Relaxed structures: Fdd2 Ag2O3(010) on I-4 Cu2ZnSnS4(001)

3 cells of Ag2O3(010) on 2 of Cu2ZnSnS4(001), with [10-3] along [110]; the film is strained by +3.0% and −0.7% in the plane and −1.0% along its normal. The learned potential PET-MAD placed the film on the substrate, for up to three pairs of terminations. DFT then relaxed up to 6 Å on each side of the interface, with the rest of the substrate held and the rest of the film rigid, and the same atoms of each slab alone.

The interface (42 Ag, 20 Cu, 63 O, 40 S, 10 Sn and 10 Zn atoms), relaxed in r2SCAN+rVV10:
185
Lattice="5.3958 5.3958 0 -5.3958 5.3958 0 0 0 64" pbc="T T F"
Sn -2.011 4.812 7.667
Cu -0.123 2.827 8.586
S 1.45 4.235 8.785
S 3.944 6.588 8.786
S -4.053 4.078 8.887
S -1.204 6.821 8.868
Zn 2.673 2.724 9.957
Zn 2.616 7.963 10.042
Cu 0.039 0.102 10.058
Cu -0.026 5.345 10.119
S 4.023 4.155 11.403
S -1.45 4.073 11.473
S 1.371 6.588 11.492
S -3.949 6.685 11.457
Sn 0.007 2.693 12.799
Cu -2.689 5.389 12.841
Cu 2.738 5.356 12.835
Sn -0.009 8.102 12.783
S -3.968 4.091 14.233
S 1.427 4.091 14.233
S -1.427 6.701 14.233
S 3.968 6.701 14.233
Zn 0 0 15.533
Cu -2.698 2.698 15.533
Cu 2.698 2.698 15.533
Zn 0 5.396 15.533
S 1.305 1.427 16.833
S -1.305 3.968 16.833
S 1.305 6.823 16.833
S -1.305 9.364 16.833
Cu 0 2.698 18.225
Sn -2.698 5.396 18.225
Sn 2.698 5.396 18.225
Cu 0 8.094 18.225
S -1.27 1.393 19.618
S 1.27 4.003 19.618
S -1.27 6.789 19.618
S 1.27 9.399 19.618
Cu 0 0 20.918
Zn -2.698 2.698 20.918
Zn 2.698 2.698 20.918
Cu 0 5.396 20.918
S -1.393 4.125 22.217
S 4.003 4.125 22.217
S -4.003 6.666 22.217
S 1.393 6.666 22.217
Sn 0 2.698 23.61
Cu -2.698 5.396 23.61
Cu 2.698 5.396 23.61
Sn 0 8.094 23.61
S -3.968 4.091 25.002
S 1.427 4.091 25.002
S -1.427 6.701 25.002
S 3.968 6.701 25.002
Zn 0 0 26.302
Cu -2.698 2.698 26.302
Cu 2.698 2.698 26.302
Zn 0 5.396 26.302
S 1.305 1.427 27.602
S -1.305 3.968 27.602
S 1.305 6.823 27.602
S -1.305 9.364 27.602
Cu 0.028 2.737 28.989
Sn -2.705 5.382 29.035
Sn 2.69 5.403 28.999
Cu -0.003 8.089 28.989
S -1.25 1.409 30.335
S 1.287 4.022 30.397
S -1.188 6.737 30.402
S 1.249 9.36 30.403
Cu 5.332 5.349 31.718
Zn 2.642 7.954 31.731
Zn -2.462 8.235 31.693
Cu -0.138 5.303 31.86
S 1.338 1.487 32.657
S 1.462 6.374 32.966
S -1.591 3.994 33.055
S 3.98 4.269 33.065
Cu -2.9 5.561 33.999
O 1.137 7.101 34.339
Sn 0.948 2.68 34.855
O -0.716 1.563 35.039
Ag -0.261 8.539 34.974
O -2.588 7.165 35.104
Ag -2.035 3.083 35.326
O 0.5 4.508 35.282
O -3.216 4.662 35.701
O 4.011 4.578 35.925
Ag 1.508 5.99 36.417
Ag -1.925 5.947 36.69
Ag -0.257 0.526 36.76
Ag 2.754 3.316 36.858
O 2.829 7.529 37.025
O 0.976 2.133 37.06
O -0.457 7.363 37.09
O -1.479 4.649 38.208
O 1.846 4.724 38.238
O 0.366 10.053 38.255
Ag -2.87 3.206 38.689
Ag 0.59 3.176 38.748
Ag -0.843 8.494 38.806
O -0.552 1.676 39.318
O -2.207 7.142 39.279
O 1.32 7.179 39.315
Ag -4.666 5.703 39.937
Ag -1.062 5.689 39.919
Ag 2.508 5.705 39.902
O -3.3 4.221 40.389
O 0.297 4.221 40.389
O 3.894 4.221 40.389
O 1.196 1.522 41.484
O -0.602 6.918 41.484
O 2.995 6.918 41.484
Ag -0.188 3 41.931
Ag -1.986 8.396 41.931
Ag 1.611 8.396 41.931
O -1.401 4.44 42.535
O 2.196 4.44 42.535
O 0.398 9.836 42.535
Ag -3.768 5.857 43.14
Ag -0.17 5.857 43.14
Ag 3.427 5.857 43.14
O -0.579 1.915 43.586
O -2.377 7.311 43.586
O 1.22 7.311 43.586
O -3.275 4.612 44.675
O 0.322 4.612 44.675
O 3.92 4.612 44.675
Ag -1.068 3.16 45.122
Ag 2.529 3.16 45.122
Ag 0.73 8.556 45.122
O 1.298 1.746 45.729
O -0.5 7.142 45.729
O 3.097 7.142 45.729
Ag -2.883 5.699 46.328
Ag 0.714 5.699 46.328
Ag 4.311 5.699 46.328
O -1.502 4.221 46.775
O 2.095 4.221 46.775
O 0.297 9.617 46.775
O -0.603 1.522 47.871
O -2.401 6.918 47.871
O 1.196 6.918 47.871
Ag -1.986 3 48.317
Ag 1.611 3 48.317
Ag -0.187 8.396 48.317
O -3.2 4.44 48.921
O 0.397 4.44 48.921
O 3.995 4.44 48.921
Ag -0.171 0.461 49.527
Ag -1.969 5.857 49.527
Ag 1.628 5.857 49.527
O 1.22 1.915 49.972
O -0.579 7.311 49.972
O 3.019 7.311 49.972
O -1.476 4.612 51.061
O 2.121 4.612 51.061
O 0.322 10.008 51.061
Ag -2.864 3.157 51.519
Ag 0.733 3.157 51.519
Ag -1.065 8.553 51.519
O -0.471 1.716 52.103
O -2.27 7.112 52.103
O 1.328 7.112 52.103
Ag -4.641 5.687 52.716
Ag -1.044 5.687 52.716
Ag 2.553 5.687 52.716
O -3.282 4.214 53.2
O 0.315 4.214 53.2
O 3.912 4.214 53.2
O 1.3 1.525 54.205
O -0.499 6.921 54.205
O 3.098 6.921 54.205
Ag -0.081 2.927 54.772
Ag -1.88 8.323 54.772
Ag 1.717 8.323 54.772
O -1.226 4.39 55.586
O 2.371 4.39 55.586
O 0.573 9.786 55.586
Ag -3.41 5.75 55.824
Ag 0.187 5.75 55.824
Ag 3.785 5.75 55.824
O -0.305 1.722 56.312
O -2.104 7.118 56.312
O 1.493 7.118 56.312

The strained slab of Fdd2 Ag2O3(010) alone (42 Ag and 63 O atoms), relaxed in r2SCAN+rVV10:
105
Lattice="5.3958 5.3958 0 -5.3958 5.3958 0 0 0 34.56" pbc="T T F"
O -0.347 1.688 6.724
O -2.138 7.088 6.727
O 1.459 7.089 6.727
Ag -1.667 3.036 7.22
Ag 1.936 3.038 7.221
Ag 0.135 8.432 7.22
O -3.024 4.427 7.497
O 0.574 4.426 7.494
O 4.169 4.424 7.496
Ag -0.053 0.484 8.245
Ag -1.85 5.881 8.246
Ag 1.747 5.881 8.246
O 1.308 1.873 8.845
O -0.486 7.268 8.848
O 3.111 7.268 8.848
O -1.471 4.61 9.822
O 2.125 4.61 9.822
O 0.328 10.006 9.822
Ag -2.809 3.133 10.33
Ag 0.788 3.133 10.329
Ag -1.01 8.529 10.329
O -0.435 1.723 10.932
O -2.232 7.118 10.931
O 1.364 7.118 10.931
Ag -4.628 5.678 11.491
Ag -1.03 5.677 11.492
Ag 2.566 5.677 11.492
O -3.268 4.211 11.956
O 0.329 4.211 11.956
O 3.926 4.211 11.956
O 1.228 1.512 13.052
O -0.57 6.908 13.052
O 3.027 6.907 13.052
Ag -0.155 2.989 13.498
Ag -1.954 8.385 13.498
Ag 1.643 8.385 13.498
O -1.369 4.43 14.102
O 2.228 4.43 14.102
O 0.43 9.826 14.102
Ag -3.735 5.846 14.708
Ag -0.138 5.846 14.708
Ag 3.459 5.846 14.708
O -0.546 1.904 15.154
O -2.345 7.3 15.154
O 1.252 7.3 15.154
O -3.242 4.602 16.242
O 0.355 4.602 16.242
O 3.952 4.602 16.242
Ag -1.036 3.149 16.69
Ag 2.561 3.149 16.69
Ag 0.763 8.545 16.69
O 1.331 1.736 17.297
O -0.468 7.131 17.297
O 3.129 7.131 17.297
Ag -2.851 5.689 17.896
Ag 0.746 5.689 17.896
Ag 4.344 5.689 17.896
O -1.469 4.211 18.343
O 2.128 4.211 18.343
O 0.329 9.607 18.343
O -0.57 1.512 19.438
O -2.369 6.907 19.438
O 1.229 6.908 19.438
Ag -1.954 2.989 19.885
Ag 1.643 2.989 19.885
Ag -0.155 8.385 19.885
O -3.167 4.43 20.489
O 0.43 4.43 20.489
O 4.027 4.43 20.489
Ag -0.138 0.45 21.094
Ag -1.937 5.846 21.094
Ag 1.661 5.846 21.094
O 1.252 1.904 21.54
O -0.546 7.3 21.54
O 3.051 7.3 21.54
O -1.444 4.602 22.629
O 2.153 4.602 22.629
O 0.355 9.997 22.629
Ag -2.832 3.147 23.087
Ag 0.766 3.147 23.087
Ag -1.033 8.542 23.087
O -0.439 1.705 23.671
O -2.237 7.101 23.671
O 1.36 7.101 23.671
Ag -4.609 5.676 24.284
Ag -1.012 5.676 24.284
Ag 2.585 5.676 24.284
O -3.25 4.204 24.768
O 0.347 4.204 24.768
O 3.945 4.204 24.768
O 1.332 1.514 25.773
O -0.467 6.91 25.773
O 3.131 6.91 25.773
Ag -0.049 2.917 26.339
Ag -1.848 8.312 26.339
Ag 1.75 8.312 26.339
O -1.194 4.38 27.154
O 2.404 4.38 27.154
O 0.605 9.775 27.154
Ag -3.377 5.74 27.392
Ag 0.22 5.74 27.392
Ag 3.817 5.74 27.392
O -0.273 1.712 27.88
O -2.071 7.108 27.88
O 1.526 7.108 27.88

The interface (42 Ag, 20 Cu, 63 O, 40 S, 10 Sn and 10 Zn atoms), relaxed in r2SCAN+rVV10:
185
Lattice="5.3958 5.3958 0 -5.3958 5.3958 0 0 0 61.44" pbc="T T F"
Cu 2.668 2.717 6.587
Zn 0.033 10.752 6.759
S -1.291 3.991 7.147
S 1.276 6.786 7.142
S 1.306 1.464 7.542
S -1.312 9.31 7.538
Sn -2.445 5.202 8.734
Sn 2.458 5.595 8.725
Cu -0.228 2.874 8.76
Cu 0.237 7.917 8.756
S -1.304 1.371 10.131
S 1.247 4.002 10.128
S -1.238 6.794 10.134
S 1.303 9.428 10.127
Zn -2.701 2.701 11.437
Zn 2.698 2.699 11.408
Cu 5.391 5.397 11.42
Cu 0.001 5.392 11.451
S -1.393 4.125 12.727
S 4.003 4.125 12.727
S -4.003 6.666 12.727
S 1.393 6.666 12.727
Sn 0 2.698 14.12
Cu -2.698 5.396 14.12
Cu 2.698 5.396 14.12
Sn 0 8.094 14.12
S -3.968 4.091 15.512
S 1.427 4.091 15.512
S -1.427 6.701 15.512
S 3.968 6.701 15.512
Zn 0 0 16.812
Cu -2.698 2.698 16.812
Cu 2.698 2.698 16.812
Zn 0 5.396 16.812
S 1.305 1.427 18.112
S -1.305 3.968 18.112
S 1.305 6.823 18.112
S -1.305 9.364 18.112
Cu 0 2.698 19.504
Sn -2.698 5.396 19.504
Sn 2.698 5.396 19.504
Cu 0 8.094 19.504
S -1.27 1.393 20.896
S 1.27 4.003 20.896
S -1.27 6.789 20.896
S 1.27 9.399 20.896
Cu 0 0 22.196
Zn -2.698 2.698 22.196
Zn 2.698 2.698 22.196
Cu 0 5.396 22.196
S -1.393 4.125 23.496
S 4.003 4.125 23.496
S -4.003 6.666 23.496
S 1.393 6.666 23.496
Sn 0 2.698 24.889
Cu -2.698 5.396 24.889
Cu 2.698 5.396 24.889
Sn 0 8.094 24.889
S -3.968 4.091 26.281
S 1.427 4.091 26.281
S -1.427 6.701 26.281
S 3.968 6.701 26.281
Cu 2.702 2.709 27.548
Cu -2.689 2.701 27.581
Zn 0.021 5.429 27.614
Zn -0.019 10.763 27.602
S 1.309 1.451 28.805
S -1.35 4.021 28.868
S 1.348 6.831 28.924
S -1.308 9.301 28.896
Cu 0.062 2.829 30.182
Sn -2.811 5.392 30.304
Cu -0.129 7.932 30.331
Sn 2.749 5.361 30.352
S -0.869 1.165 31.481
S 1.169 4.153 31.634
S 1.369 8.967 31.68
S -1.704 6.974 31.787
Zn -2.015 2.759 32.602
Cu -0.019 5.771 32.705
O 0.855 9.58 33.014
O -1.171 4.268 33.528
O 3.133 4.417 33.845
Ag -2.508 5.772 33.964
Ag -0.354 0.47 34.167
O 0.123 6.875 34.309
O 3.03 7.395 34.341
O 1.64 1.825 34.422
Ag 1.777 5.703 34.527
Ag 1.03 8.514 35.161
Ag -0.821 3.123 35.255
Ag -2.322 8.433 35.262
O -3.047 4.642 35.594
O 0.715 4.375 35.752
O -0.858 9.716 35.856
O -0.279 1.725 36.74
O 1.548 7.035 36.822
O -2.039 7.095 36.778
Ag 0.222 5.58 37.306
Ag 3.883 5.579 37.308
Ag -3.395 5.66 37.264
O -1.045 4.161 37.828
O 2.623 4.183 37.873
O 0.831 9.587 37.855
Ag 0.178 2.744 38.444
Ag -1.594 8.134 38.461
Ag 2.005 8.131 38.451
O -3.839 6.668 38.922
O -0.242 6.668 38.922
O 3.355 6.668 38.922
O -2.94 3.968 40.017
O 0.657 3.968 40.017
O -1.141 9.364 40.017
Ag -4.324 5.446 40.464
Ag -0.726 5.446 40.464
Ag 2.871 5.446 40.464
O -0.141 1.491 41.068
O -1.94 6.887 41.068
O 1.657 6.887 41.068
Ag -2.508 2.907 41.673
Ag 1.089 2.907 41.673
Ag -0.709 8.303 41.673
O -1.117 4.361 42.119
O 2.48 4.361 42.119
O 0.681 9.757 42.119
O 1.582 1.663 43.208
O -0.216 7.058 43.208
O 3.381 7.058 43.208
Ag 0.191 0.21 43.656
Ag -1.607 5.606 43.656
Ag 1.99 5.606 43.656
O -2.838 4.192 44.262
O 0.759 4.192 44.262
O -1.039 9.588 44.262
Ag -1.623 2.75 44.861
Ag 1.974 2.75 44.861
Ag 0.175 8.145 44.861
O -0.242 1.272 45.309
O -2.041 6.668 45.309
O 1.557 6.668 45.309
O -1.141 3.968 46.404
O 2.456 3.968 46.404
O 0.657 9.364 46.404
Ag -2.525 5.446 46.851
Ag 1.072 5.446 46.851
Ag 4.669 5.446 46.851
O -3.739 6.887 47.455
O -0.141 6.887 47.455
O 3.456 6.887 47.455
Ag -0.709 2.907 48.06
Ag 2.888 2.907 48.06
Ag 1.089 8.303 48.06
O -2.916 4.361 48.506
O 0.681 4.361 48.506
O 4.278 4.361 48.506
O -0.216 1.663 49.595
O -2.015 7.058 49.595
O 1.582 7.058 49.595
Ag -3.403 5.603 50.053
Ag 0.194 5.603 50.053
Ag 3.792 5.603 50.053
O -1.01 4.162 50.636
O 2.587 4.162 50.636
O 0.789 9.558 50.636
Ag 0.215 2.737 51.249
Ag -1.583 8.133 51.249
Ag 2.014 8.133 51.249
O -3.821 6.66 51.733
O -0.224 6.66 51.733
O 3.373 6.66 51.733
O -2.837 3.971 52.738
O 0.761 3.971 52.738
O -1.038 9.367 52.738
Ag -4.218 5.373 53.305
Ag -0.62 5.373 53.305
Ag 2.977 5.373 53.305
O 0.034 1.44 54.119
O -1.765 6.836 54.119
O 1.832 6.836 54.119
Ag -2.15 2.801 54.357
Ag 1.447 2.801 54.357
Ag -0.351 8.197 54.357
O -0.844 4.169 54.846
O 2.753 4.169 54.846
O 0.954 9.565 54.846
